Relaxed structures from a DFT study of the etch step (*O)3SiH + HF(g) → (*O)2SiHF + *OH (HF breaking the Si-O back bond) on α-cristobalite SiO2(101) with 4.9 single silanols per nm²

They can include metastable forms, forms that only their symmetry keeps from distorting, and reference structures, such as a clean host or a free molecule. Many lattices were held, and may come from another functional. Learned potentials proposed many of the starting structures, and made any amorphous part.

A slab (1 F, 17 H, 63 O and 32 Si atoms), relaxed in r2SCAN+rVV10 with the first 40 atoms held:
113
Lattice="12.8567 0 0 -2.0524 12.6918 0 0 0 22.5" pbc="T T F"
H 7.08 2.814 6
H 3.353 5.987 6
H -0.375 9.16 6
H 8.755 12.333 6
H 1.73 0.184 6.474
H 10.859 3.357 6.474
H 7.132 6.53 6.474
H 3.405 9.703 6.474
O 5.86 1.102 7.332
O 2.133 4.275 7.332
O 11.262 7.448 7.332
O 7.535 10.621 7.332
Si 6.589 2.542 7.355
Si 2.862 5.715 7.355
Si -0.866 8.888 7.355
Si 8.264 12.061 7.355
Si 2.254 0.295 7.843
O 9.267 0.518 7.774
Si 11.383 3.467 7.843
O 5.539 3.691 7.774
Si 7.656 6.64 7.843
O 1.812 6.864 7.774
Si 3.929 9.813 7.843
O 10.941 10.037 7.774
O 0 2.816 7.898
O 9.129 5.989 7.898
O 5.402 9.162 7.898
O 1.675 12.335 7.898
Si 5.232 0.017 8.345
O 2.383 1.84 8.29
Si 1.505 3.19 8.345
O 11.512 5.013 8.29
Si 10.634 6.363 8.345
O 7.785 8.186 8.29
Si 6.907 9.536 8.345
O 4.058 11.358 8.29
O 7.806 2.577 8.414
O 4.078 5.75 8.414
O 0.351 8.923 8.414
O 9.481 12.096 8.414
Si 9.106 1.721 8.845
Si 5.374 4.891 8.849
O 10.408 2.676 8.868
O 6.681 5.843 8.866
Si 1.652 8.066 8.853
O 2.953 9.025 8.865
Si 10.777 11.237 8.851
O -0.773 12.188 8.867
O 5.28 0.646 9.831
O 1.518 3.834 9.824
O 10.686 6.992 9.829
O 6.928 10.174 9.83
O 8.92 1.134 10.343
O 5.148 4.293 10.33
O 10.55 10.658 10.341
O 1.476 7.499 10.353
Si 4.632 0.414 11.285
O 0.138 2.157 11.281
Si 0.895 3.591 11.291
O 9.213 5.378 11.277
Si 10.047 6.764 11.288
O 5.536 8.526 11.312
Si 6.322 9.938 11.305
O 1.783 11.698 11.278
O 3.62 1.624 11.615
O 9.044 7.986 11.608
O -0.133 4.782 11.654
O 5.336 11.17 11.675
Si 9.461 1.385 11.842
Si 5.692 4.49 11.842
Si 1.989 7.698 11.878
Si 11.095 10.846 11.854
O 7.162 3.827 11.975
O -0.293 10.19 11.987
O 10.906 0.722 12.078
O 3.461 7.074 12.084
O 9.581 2.947 12.217
O 5.848 6.056 12.201
O -1.617 12.408 12.239
Si 8.671 4.285 12.331
O 2.099 9.264 12.28
Si 1.224 10.616 12.339
O 5.796 0.423 12.413
Si 12.454 1.091 12.38
O 2.086 3.623 12.384
O 11.201 6.753 12.416
Si 5.005 7.426 12.389
O 7.509 9.969 12.402
Si 3.39 2.749 12.761
O 4.677 3.728 12.845
Si -0.311 5.924 12.8
O 0.944 6.938 12.839
Si 8.813 9.088 12.77
Si 5.09 12.304 12.802
O 8.385 0.691 12.866
O 10.09 10.079 12.863
O 8.817 4.949 13.81
O 1.361 11.348 13.793
O -0.278 1.715 13.871
O 5.167 8 13.893
H 4.962 11.74 14.147
H 8.195 1.756 14.199
H 0.612 1.876 14.211
O 3.04 2.031 14.177
H 6.064 8.117 14.23
O 8.47 8.36 14.183
H 3.426 1.162 14.337
O -0.418 5.289 14.282
H 8.86 7.492 14.341
H 11.822 4.564 14.414
H 8.563 4.338 14.518
H 1.234 10.808 14.578
F 8.06 2.411 14.869

A slab (1 F, 17 H, 63 O and 32 Si atoms), relaxed in r2SCAN+rVV10 with the first 40 atoms held:
113
Lattice="12.8567 0 0 -2.0524 12.6918 0 0 0 22.5" pbc="T T F"
H 7.08 2.814 6
H 3.353 5.987 6
H -0.375 9.16 6
H 8.755 12.333 6
H 1.73 0.184 6.474
H 10.859 3.357 6.474
H 7.132 6.53 6.474
H 3.405 9.703 6.474
O 5.86 1.102 7.332
O 2.133 4.275 7.332
O 11.262 7.448 7.332
O 7.535 10.621 7.332
Si 6.589 2.542 7.355
Si 2.862 5.715 7.355
Si -0.866 8.888 7.355
Si 8.264 12.061 7.355
Si 2.254 0.295 7.843
O 9.267 0.518 7.774
Si 11.383 3.467 7.843
O 5.539 3.691 7.774
Si 7.656 6.64 7.843
O 1.812 6.864 7.774
Si 3.929 9.813 7.843
O 10.941 10.037 7.774
O 0 2.816 7.898
O 9.129 5.989 7.898
O 5.402 9.162 7.898
O 1.675 12.335 7.898
Si 5.232 0.017 8.345
O 2.383 1.84 8.29
Si 1.505 3.19 8.345
O 11.512 5.013 8.29
Si 10.634 6.363 8.345
O 7.785 8.186 8.29
Si 6.907 9.536 8.345
O 4.058 11.358 8.29
O 7.806 2.577 8.414
O 4.078 5.75 8.414
O 0.351 8.923 8.414
O 9.481 12.096 8.414
Si 10.77 11.237 8.849
Si 9.11 1.721 8.85
O 10.409 2.679 8.859
Si 5.378 4.891 8.853
O 6.678 5.849 8.863
Si 1.648 8.062 8.854
O 2.951 9.02 8.869
O -0.772 12.181 8.868
O 1.564 3.861 9.808
O 10.713 7.046 9.8
O 6.906 10.16 9.841
O 5.246 0.577 9.867
O 5.198 4.295 10.345
O 1.444 7.467 10.345
O 10.469 10.681 10.334
O 8.964 1.159 10.356
O 9.124 5.472 11.139
O 0.236 2.114 11.211
Si 10.011 6.817 11.224
Si 4.545 0.328 11.299
Si 0.931 3.575 11.255
O 5.499 8.475 11.282
Si 6.277 9.898 11.303
O 1.636 11.637 11.254
O 3.586 1.589 11.608
O -0.156 4.716 11.601
O 9.049 8.059 11.557
O 5.285 11.106 11.703
Si 9.528 1.509 11.831
Si 11.004 10.839 11.849
Si 5.717 4.485 11.87
Si 1.91 7.642 11.886
O -0.428 10.09 11.935
O 9.72 3.107 12.025
O 10.965 0.828 12.119
O 7.21 3.903 12.071
O 3.398 7.068 12.103
O -1.611 12.387 12.246
Si 8.741 4.368 12.263
O 5.787 6.048 12.262
O 1.936 9.201 12.308
Si 1.065 10.557 12.318
Si 12.531 1.111 12.358
O 2.104 3.642 12.37
O 11.153 6.731 12.368
Si 4.946 7.421 12.391
O 7.428 9.914 12.436
O 5.622 0.208 12.51
Si 3.391 2.732 12.74
Si -0.402 5.846 12.735
O 4.704 3.666 12.835
O 0.886 6.818 12.834
Si 8.764 9.081 12.777
O 8.429 0.952 12.866
O 9.986 10.138 12.891
Si 4.427 11.6 12.981
H 3.564 10.52 13.431
H 8.697 0.624 13.726
O 8.97 5.017 13.746
O -0.078 1.797 13.818
O 1.102 11.312 13.768
O 5.091 8.043 13.88
H 0.842 1.79 14.131
H 9.881 4.971 14.078
O -0.785 5.129 14.148
O 2.995 2.028 14.16
H 8.743 7.344 14.198
H 5.982 8.154 14.234
O 8.487 8.275 14.159
H 3.412 1.179 14.349
H -0.42 4.25 14.308
F 5.275 11.914 14.292
H 0.979 10.767 14.55

A slab (1 F, 17 H, 63 O and 32 Si atoms), relaxed in r2SCAN+rVV10 with the first 40 atoms held:
113
Lattice="12.8567 0 0 -2.0524 12.6918 0 0 0 22.5" pbc="T T F"
H 7.08 2.814 6
H 3.353 5.987 6
H -0.375 9.16 6
H 8.755 12.333 6
H 1.73 0.184 6.474
H 10.859 3.357 6.474
H 7.132 6.53 6.474
H 3.405 9.703 6.474
O 5.86 1.102 7.332
O 2.133 4.275 7.332
O 11.262 7.448 7.332
O 7.535 10.621 7.332
Si 6.589 2.542 7.355
Si 2.862 5.715 7.355
Si -0.866 8.888 7.355
Si 8.264 12.061 7.355
Si 2.254 0.295 7.843
O 9.267 0.518 7.774
Si 11.383 3.467 7.843
O 5.539 3.691 7.774
Si 7.656 6.64 7.843
O 1.812 6.864 7.774
Si 3.929 9.813 7.843
O 10.941 10.037 7.774
O 0 2.816 7.898
O 9.129 5.989 7.898
O 5.402 9.162 7.898
O 1.675 12.335 7.898
Si 5.232 0.017 8.345
O 2.383 1.84 8.29
Si 1.505 3.19 8.345
O 11.512 5.013 8.29
Si 10.634 6.363 8.345
O 7.785 8.186 8.29
Si 6.907 9.536 8.345
O 4.058 11.358 8.29
O 7.806 2.577 8.414
O 4.078 5.75 8.414
O 0.351 8.923 8.414
O 9.481 12.096 8.414
Si 9.108 1.722 8.849
O 10.409 2.678 8.863
Si 5.379 4.892 8.853
O 6.679 5.851 8.865
Si 1.649 8.064 8.85
O 2.954 9.018 8.868
Si 10.779 11.238 8.854
O -0.773 12.191 8.866
O 5.257 0.632 9.837
O 1.538 3.839 9.82
O 10.669 7.017 9.816
O 6.898 10.173 9.831
O 8.937 1.149 10.347
O 1.44 7.466 10.337
O 5.194 4.322 10.356
O 10.561 10.668 10.351
O 0.123 2.143 11.229
O 9.177 5.368 11.203
Si 9.983 6.772 11.249
Si 4.595 0.404 11.29
Si 0.874 3.578 11.263
O 5.458 8.539 11.294
Si 6.253 9.956 11.291
O 1.722 11.7 11.288
O 3.591 1.635 11.598
O -0.167 4.767 11.596
O 8.973 7.984 11.579
O 5.25 11.164 11.662
Si 9.429 1.396 11.87
Si 5.674 4.528 11.89
Si 1.91 7.673 11.871
Si 11.063 10.853 11.882
O 10.892 0.771 12.129
O 7.149 3.927 12.138
O 3.385 7.051 12.104
O -0.326 10.216 12.067
O 9.556 2.968 12.221
O 2.05 9.237 12.236
O 5.785 6.1 12.266
O -1.657 12.415 12.277
O 5.749 0.428 12.424
Si 12.445 1.118 12.375
O 2.036 3.62 12.39
Si 8.696 4.325 12.354
O 11.137 6.764 12.383
Si 4.917 7.452 12.364
O 7.431 9.963 12.397
Si 1.209 10.611 12.38
Si 3.354 2.75 12.748
Si -0.405 5.892 12.74
Si 8.743 9.085 12.748
O 8.363 0.654 12.825
O 4.626 3.749 12.844
O 0.867 6.889 12.828
O 10.02 10.073 12.846
Si 5.059 12.318 12.801
O -0.18 1.818 13.83
O 8.929 5.02 13.811
O 5.053 8.094 13.875
O 1.433 11.239 13.858
O 8.376 8.339 14.148
H 4.928 11.725 14.133
H 0.723 1.766 14.177
O 2.996 2.029 14.164
H 9.835 4.972 14.154
O -0.765 5.168 14.154
H 5.955 8.213 14.212
H -0.398 4.289 14.309
H 8.722 7.448 14.284
H 3.433 1.194 14.367
H 2.018 10.713 14.431
H 3.939 9.015 14.627
F 3.304 9.562 15.086

A slab (1 F, 17 H, 63 O and 32 Si atoms), relaxed in r2SCAN+rVV10 with the first 40 atoms held:
113
Lattice="12.8567 0 0 -2.0524 12.6918 0 0 0 22.5" pbc="T T F"
H 7.08 2.814 6
H 3.353 5.987 6
H -0.375 9.16 6
H 8.755 12.333 6
H 1.73 0.184 6.474
H 10.859 3.357 6.474
H 7.132 6.53 6.474
H 3.405 9.703 6.474
O 5.86 1.102 7.332
O 2.133 4.275 7.332
O 11.262 7.448 7.332
O 7.535 10.621 7.332
Si 6.589 2.542 7.355
Si 2.862 5.715 7.355
Si -0.866 8.888 7.355
Si 8.264 12.061 7.355
Si 2.254 0.295 7.843
O 9.267 0.518 7.774
Si 11.383 3.467 7.843
O 5.539 3.691 7.774
Si 7.656 6.64 7.843
O 1.812 6.864 7.774
Si 3.929 9.813 7.843
O 10.941 10.037 7.774
O 0 2.816 7.898
O 9.129 5.989 7.898
O 5.402 9.162 7.898
O 1.675 12.335 7.898
Si 5.232 0.017 8.345
O 2.383 1.84 8.29
Si 1.505 3.19 8.345
O 11.512 5.013 8.29
Si 10.634 6.363 8.345
O 7.785 8.186 8.29
Si 6.907 9.536 8.345
O 4.058 11.358 8.29
O 7.806 2.577 8.414
O 4.078 5.75 8.414
O 0.351 8.923 8.414
O 9.481 12.096 8.414
Si 9.111 1.723 8.846
O 10.41 2.679 8.864
Si 5.378 4.892 8.853
O 6.68 5.848 8.865
Si 1.649 8.064 8.856
O 2.952 9.023 8.866
Si 10.774 11.236 8.851
O -0.771 12.185 8.868
O 1.531 3.861 9.804
O 10.673 7.021 9.814
O 6.931 10.168 9.827
O 5.238 0.597 9.872
O 8.948 1.152 10.346
O 5.199 4.295 10.346
O 10.514 10.665 10.335
O 1.454 7.484 10.351
O 0.175 2.125 11.213
Si 0.876 3.585 11.244
O 9.192 5.364 11.197
Si 9.993 6.772 11.249
Si 4.602 0.382 11.339
O 5.454 8.535 11.266
Si 6.273 9.927 11.276
O 1.771 11.667 11.404
O -0.194 4.743 11.589
O 8.977 7.978 11.586
O 5.284 11.171 11.601
O 3.634 1.61 11.733
Si 9.474 1.403 11.858
Si 5.698 4.535 11.872
Si 1.933 7.661 11.892
Si 11.051 10.83 11.854
O -0.351 10.146 11.954
O 10.934 0.777 12.11
O 7.167 3.912 12.12
O 3.411 7.05 12.099
O 9.581 2.97 12.221
O 5.82 6.106 12.204
O -1.628 12.388 12.246
O 2.06 3.667 12.336
Si 8.709 4.324 12.348
O 2.029 9.218 12.308
Si 12.494 1.1 12.36
O 11.149 6.763 12.38
Si 4.946 7.456 12.377
O 7.43 9.948 12.402
Si 1.136 10.56 12.422
O 5.787 0.379 12.498
Si -0.403 5.875 12.735
O 8.413 0.646 12.816
Si 3.352 2.819 12.791
O 0.889 6.841 12.822
Si 8.747 9.076 12.758
O 10.015 10.077 12.844
Si 5.159 12.267 12.778
O 4.658 3.771 12.851
O -0.126 1.799 13.812
O 8.935 5.018 13.806
O 5.11 8.07 13.864
O 1.033 11.121 13.928
H 5.233 0.511 13.97
H 9.841 4.973 14.149
O -0.777 5.152 14.147
H 5.038 11.653 14.101
H 0.782 1.779 14.153
O 2.908 2.244 14.241
H 6.007 8.179 14.207
O 8.409 8.334 14.163
H -0.393 4.285 14.321
H 8.723 7.429 14.28
H 1.749 11.572 14.388
H 3.519 1.654 14.708
F 4.853 0.454 14.856

A slab (1 F, 17 H, 63 O and 32 Si atoms), relaxed in r2SCAN+rVV10 with the first 40 atoms held:
113
Lattice="12.8567 0 0 -2.0524 12.6918 0 0 0 22.5" pbc="T T F"
H 7.08 2.814 6
H 3.353 5.987 6
H -0.375 9.16 6
H 8.755 12.333 6
H 1.73 0.184 6.474
H 10.859 3.357 6.474
H 7.132 6.53 6.474
H 3.405 9.703 6.474
O 5.86 1.102 7.332
O 2.133 4.275 7.332
O 11.262 7.448 7.332
O 7.535 10.621 7.332
Si 6.589 2.542 7.355
Si 2.862 5.715 7.355
Si -0.866 8.888 7.355
Si 8.264 12.061 7.355
Si 2.254 0.295 7.843
O 9.267 0.518 7.774
Si 11.383 3.467 7.843
O 5.539 3.691 7.774
Si 7.656 6.64 7.843
O 1.812 6.864 7.774
Si 3.929 9.813 7.843
O 10.941 10.037 7.774
O 0 2.816 7.898
O 9.129 5.989 7.898
O 5.402 9.162 7.898
O 1.675 12.335 7.898
Si 5.232 0.017 8.345
O 2.383 1.84 8.29
Si 1.505 3.19 8.345
O 11.512 5.013 8.29
Si 10.634 6.363 8.345
O 7.785 8.186 8.29
Si 6.907 9.536 8.345
O 4.058 11.358 8.29
O 7.806 2.577 8.414
O 4.078 5.75 8.414
O 0.351 8.923 8.414
O 9.481 12.096 8.414
Si 5.379 4.893 8.848
Si 9.109 1.721 8.85
O 10.409 2.678 8.863
O 6.681 5.848 8.867
Si 1.65 8.065 8.853
O 2.954 9.02 8.867
Si 10.777 11.237 8.85
O -0.773 12.189 8.867
O 5.238 0.633 9.838
O 1.543 3.846 9.816
O 10.682 7.021 9.814
O 6.905 10.173 9.831
O 5.197 4.297 10.344
O 1.45 7.481 10.348
O 10.543 10.661 10.34
O 8.944 1.152 10.351
O 0.183 2.123 11.242
O 9.221 5.35 11.197
Si 4.62 0.406 11.312
Si 0.905 3.571 11.265
Si 10.011 6.763 11.251
O 5.478 8.54 11.3
Si 6.274 9.952 11.3
O 1.768 11.691 11.334
O 3.607 1.626 11.645
O -0.152 4.74 11.615
O 8.99 7.96 11.593
O 5.285 11.169 11.678
Si 9.463 1.383 11.87
Si 5.722 4.534 11.855
Si 1.945 7.66 11.881
Si 11.078 10.827 11.859
O -0.313 10.167 11.99
O 10.933 0.759 12.099
O 7.188 3.915 12.117
O 3.419 7.041 12.084
O 9.596 2.954 12.229
O 5.818 6.095 12.217
Si 8.737 4.311 12.348
O 2.054 9.218 12.294
O -1.621 12.383 12.267
O 5.805 0.454 12.407
Si 12.486 1.088 12.37
O 2.088 3.642 12.37
O 11.17 6.757 12.38
Si 4.95 7.454 12.386
O 7.467 9.956 12.394
Si 1.201 10.588 12.373
Si -0.378 5.879 12.747
O 8.414 0.641 12.84
Si 3.385 2.77 12.768
O 0.905 6.86 12.833
Si 8.768 9.071 12.755
O 10.054 10.052 12.845
Si 5.093 12.324 12.815
O 4.72 3.717 12.857
O -0.149 1.774 13.833
O 8.947 5.013 13.805
O 1.334 11.265 13.843
O 5.084 8.035 13.89
H 4.941 11.737 14.146
H 0.738 1.685 14.211
O 3.042 2.158 14.228
H 5.706 2.875 14.191
H 9.843 4.958 14.168
O -0.746 5.172 14.168
H 5.973 8.198 14.228
O 8.433 8.336 14.166
H -0.361 4.305 14.345
H 8.723 7.421 14.269
H 1.304 10.692 14.613
H 3.778 1.78 14.728
F 5.834 2.26 14.888

A slab (1 F, 17 H, 63 O and 32 Si atoms), relaxed in r2SCAN+rVV10 with the first 40 atoms held:
113
Lattice="12.8567 0 0 -2.0524 12.6918 0 0 0 22.5" pbc="T T F"
H 7.08 2.814 6
H 3.353 5.987 6
H -0.375 9.16 6
H 8.755 12.333 6
H 1.73 0.184 6.474
H 10.859 3.357 6.474
H 7.132 6.53 6.474
H 3.405 9.703 6.474
O 5.86 1.102 7.332
O 2.133 4.275 7.332
O 11.262 7.448 7.332
O 7.535 10.621 7.332
Si 6.589 2.542 7.355
Si 2.862 5.715 7.355
Si -0.866 8.888 7.355
Si 8.264 12.061 7.355
Si 2.254 0.295 7.843
O 9.267 0.518 7.774
Si 11.383 3.467 7.843
O 5.539 3.691 7.774
Si 7.656 6.64 7.843
O 1.812 6.864 7.774
Si 3.929 9.813 7.843
O 10.941 10.037 7.774
O 0 2.816 7.898
O 9.129 5.989 7.898
O 5.402 9.162 7.898
O 1.675 12.335 7.898
Si 5.232 0.017 8.345
O 2.383 1.84 8.29
Si 1.505 3.19 8.345
O 11.512 5.013 8.29
Si 10.634 6.363 8.345
O 7.785 8.186 8.29
Si 6.907 9.536 8.345
O 4.058 11.358 8.29
O 7.806 2.577 8.414
O 4.078 5.75 8.414
O 0.351 8.923 8.414
O 9.481 12.096 8.414
Si 9.106 1.721 8.844
Si 5.374 4.891 8.849
O 10.408 2.676 8.868
O 6.681 5.843 8.866
Si 1.653 8.066 8.852
O 2.954 9.025 8.865
Si 10.777 11.237 8.85
O -0.772 12.189 8.867
O 5.281 0.646 9.83
O 1.52 3.837 9.823
O 10.686 6.992 9.829
O 6.926 10.174 9.83
O 8.919 1.132 10.341
O 5.15 4.295 10.332
O 10.551 10.661 10.342
O 1.476 7.501 10.354
Si 4.635 0.412 11.285
O 0.142 2.155 11.274
Si 0.896 3.59 11.289
O 9.21 5.381 11.28
Si 10.048 6.765 11.288
O 5.541 8.523 11.313
Si 6.322 9.937 11.306
O 1.786 11.696 11.275
O 3.62 1.62 11.612
O 9.047 7.989 11.61
O -0.135 4.778 11.654
O 5.335 11.167 11.679
Si 9.463 1.384 11.839
Si 5.692 4.489 11.845
Si 1.99 7.698 11.879
Si 11.097 10.849 11.854
O 7.162 3.828 11.981
O -0.291 10.191 11.986
O 10.909 0.723 12.073
O 3.461 7.075 12.083
O 9.582 2.947 12.211
O 5.845 6.054 12.209
O -1.613 12.41 12.241
Si 8.673 4.284 12.333
O 2.097 9.263 12.286
Si 1.225 10.617 12.339
O 5.799 0.423 12.413
Si 12.456 1.093 12.376
O 2.087 3.622 12.381
O 11.204 6.753 12.414
Si 5.005 7.426 12.391
O 7.51 9.971 12.403
Si 3.389 2.745 12.758
O 4.676 3.724 12.845
Si -0.311 5.921 12.799
O 0.946 6.933 12.839
Si 8.815 9.092 12.772
Si 5.092 12.304 12.805
O 8.39 0.688 12.866
O 10.092 10.083 12.864
O 8.825 4.94 13.814
O 1.362 11.353 13.792
O -0.275 1.725 13.864
O 5.164 8.005 13.894
H 8.238 1.745 14.216
H 0.616 1.883 14.203
O 3.037 2.023 14.172
H 6.062 8.119 14.231
O 8.471 8.366 14.185
H 4.965 11.744 14.151
H 3.397 1.139 14.313
O -0.421 5.286 14.28
H 11.822 4.556 14.406
H 8.871 7.504 14.351
H 8.591 4.32 14.521
H 1.283 10.805 14.578
F 8.131 2.4 14.89

A slab (1 F, 17 H, 63 O and 32 Si atoms), relaxed in r2SCAN+rVV10 with the first 40 atoms held:
113
Lattice="12.8567 0 0 -2.0524 12.6918 0 0 0 22.5" pbc="T T F"
H 7.08 2.814 6
H 3.353 5.987 6
H -0.375 9.16 6
H 8.755 12.333 6
H 1.73 0.184 6.474
H 10.859 3.357 6.474
H 7.132 6.53 6.474
H 3.405 9.703 6.474
O 5.86 1.102 7.332
O 2.133 4.275 7.332
O 11.262 7.448 7.332
O 7.535 10.621 7.332
Si 6.589 2.542 7.355
Si 2.862 5.715 7.355
Si -0.866 8.888 7.355
Si 8.264 12.061 7.355
Si 2.254 0.295 7.843
O 9.267 0.518 7.774
Si 11.383 3.467 7.843
O 5.539 3.691 7.774
Si 7.656 6.64 7.843
O 1.812 6.864 7.774
Si 3.929 9.813 7.843
O 10.941 10.037 7.774
O 0 2.816 7.898
O 9.129 5.989 7.898
O 5.402 9.162 7.898
O 1.675 12.335 7.898
Si 5.232 0.017 8.345
O 2.383 1.84 8.29
Si 1.505 3.19 8.345
O 11.512 5.013 8.29
Si 10.634 6.363 8.345
O 7.785 8.186 8.29
Si 6.907 9.536 8.345
O 4.058 11.358 8.29
O 7.806 2.577 8.414
O 4.078 5.75 8.414
O 0.351 8.923 8.414
O 9.481 12.096 8.414
Si 9.105 1.719 8.849
O 10.407 2.673 8.867
Si 5.378 4.892 8.853
O 6.679 5.848 8.863
Si 1.65 8.066 8.856
O 2.954 9.021 8.864
Si 10.78 11.239 8.853
O -0.772 12.192 8.864
O 5.291 0.635 9.841
O 1.518 3.854 9.813
O 10.642 7.027 9.815
O 6.946 10.147 9.83
O 8.9 1.119 10.345
O 5.192 4.296 10.343
O 1.446 7.513 10.36
O 10.582 10.683 10.355
H 5.327 11.951 10.874
O -0.005 2.249 11.221
Si 0.809 3.65 11.241
O 9.033 5.517 11.234
Si 9.921 6.872 11.246
Si 4.555 0.494 11.269
Si 6.21 9.976 11.262
O 1.753 11.756 11.316
O 5.446 8.553 11.35
O 5.125 11.172 11.408
O 3.474 1.69 11.46
O -0.194 4.879 11.541
O 8.973 8.138 11.551
Si 9.377 1.486 11.859
Si 5.627 4.527 11.889
Si 1.896 7.73 11.904
Si 11.039 10.949 11.888
O 9.546 3.079 12.046
O -0.345 10.345 12.144
O 10.813 0.836 12.185
O 7.103 3.924 12.176
O 5.726 6.092 12.241
O 3.356 7.103 12.158
O -1.705 12.526 12.218
Si 8.643 4.391 12.335
O 2.008 9.297 12.287
O 5.639 0.699 12.444
Si 12.371 1.206 12.374
O 1.959 3.659 12.383
O 11.072 6.826 12.386
Si 4.904 7.473 12.438
O 7.365 10.072 12.393
Si 1.206 10.689 12.41
Si 3.271 2.755 12.674
Si -0.454 5.966 12.716
Si 8.695 9.218 12.734
O 4.56 3.724 12.81
O 0.811 6.967 12.837
O 8.28 0.863 12.858
O 9.97 10.213 12.852
Si 6.827 0.692 13.531
O -0.219 1.89 13.829
O 8.922 4.968 13.828
O 5.064 8.045 13.94
O 1.409 11.364 13.885
H 0.697 1.844 14.144
O 2.919 1.96 14.055
H 9.849 4.967 14.116
O -0.816 5.199 14.109
O 8.354 8.462 14.132
H 3.253 1.06 14.167
H 5.953 8.265 14.244
H -0.421 4.333 14.264
H 8.796 7.629 14.328
F 4.718 11.995 14.296
H 2.173 11.063 14.388
H 6.591 1.746 14.517

A slab (1 F, 17 H, 63 O and 32 Si atoms), relaxed in r2SCAN+rVV10 with the first 40 atoms held:
113
Lattice="12.8567 0 0 -2.0524 12.6918 0 0 0 22.5" pbc="T T F"
H 7.08 2.814 6
H 3.353 5.987 6
H -0.375 9.16 6
H 8.755 12.333 6
H 1.73 0.184 6.474
H 10.859 3.357 6.474
H 7.132 6.53 6.474
H 3.405 9.703 6.474
O 5.86 1.102 7.332
O 2.133 4.275 7.332
O 11.262 7.448 7.332
O 7.535 10.621 7.332
Si 6.589 2.542 7.355
Si 2.862 5.715 7.355
Si -0.866 8.888 7.355
Si 8.264 12.061 7.355
Si 2.254 0.295 7.843
O 9.267 0.518 7.774
Si 11.383 3.467 7.843
O 5.539 3.691 7.774
Si 7.656 6.64 7.843
O 1.812 6.864 7.774
Si 3.929 9.813 7.843
O 10.941 10.037 7.774
O 0 2.816 7.898
O 9.129 5.989 7.898
O 5.402 9.162 7.898
O 1.675 12.335 7.898
Si 5.232 0.017 8.345
O 2.383 1.84 8.29
Si 1.505 3.19 8.345
O 11.512 5.013 8.29
Si 10.634 6.363 8.345
O 7.785 8.186 8.29
Si 6.907 9.536 8.345
O 4.058 11.358 8.29
O 7.806 2.577 8.414
O 4.078 5.75 8.414
O 0.351 8.923 8.414
O 9.481 12.096 8.414
Si 9.106 1.718 8.852
O 10.407 2.676 8.862
Si 5.378 4.89 8.855
O 6.68 5.846 8.865
Si 1.649 8.065 8.855
O 2.955 9.024 8.876
Si 10.78 11.24 8.85
O -0.769 12.191 8.866
O 5.268 0.651 9.831
O 1.529 3.845 9.817
O 10.648 7.013 9.822
O 6.91 10.145 9.835
O 8.925 1.137 10.346
O 5.185 4.296 10.347
O 1.44 7.508 10.357
O 10.584 10.677 10.351
O 0.035 2.198 11.213
Si 0.833 3.606 11.247
O 9.089 5.445 11.239
Si 4.59 0.451 11.273
Si 9.948 6.819 11.26
O 5.588 8.355 11.275
Si 6.218 9.856 11.269
O 1.894 11.653 11.319
H 4.141 10.593 11.431
O 3.438 1.568 11.506
O -0.176 4.824 11.565
O 8.983 8.069 11.582
O 5.035 10.929 11.56
Si 9.405 1.426 11.864
Si 5.645 4.438 11.895
Si 1.924 7.68 11.894
Si 11.063 10.917 11.879
O 9.58 3.014 12.129
O 7.134 3.844 12.124
O 3.394 7.055 12.089
O -0.308 10.313 12.09
O 10.85 0.774 12.159
O -1.664 12.485 12.243
Si 8.664 4.328 12.34
O 2.053 9.246 12.304
O 5.673 0.675 12.439
Si 12.398 1.163 12.369
O 1.991 3.61 12.381
O 5.731 5.975 12.355
O 11.11 6.788 12.39
Si 4.945 7.382 12.412
O 7.389 10.031 12.372
Si 1.235 10.636 12.406
Si 3.273 2.671 12.693
Si -0.423 5.921 12.732
Si 8.717 9.181 12.736
O 4.597 3.594 12.798
O 0.853 6.914 12.837
O 10.005 10.163 12.841
O 8.331 0.757 12.859
Si 6.87 0.644 13.517
O -0.211 1.863 13.821
O 8.881 4.946 13.831
O 5.047 8.067 13.873
O 1.389 11.318 13.883
H 0.7 1.815 14.149
O 2.904 1.914 14.09
O -0.774 5.171 14.134
H 3.212 1.006 14.205
H 9.791 4.925 14.16
H 5.924 8.291 14.208
O 8.371 8.458 14.151
H -0.413 4.285 14.27
H 8.778 7.607 14.342
F 4.695 11.962 14.308
H 2.188 11.093 14.373
H 6.664 1.718 14.49
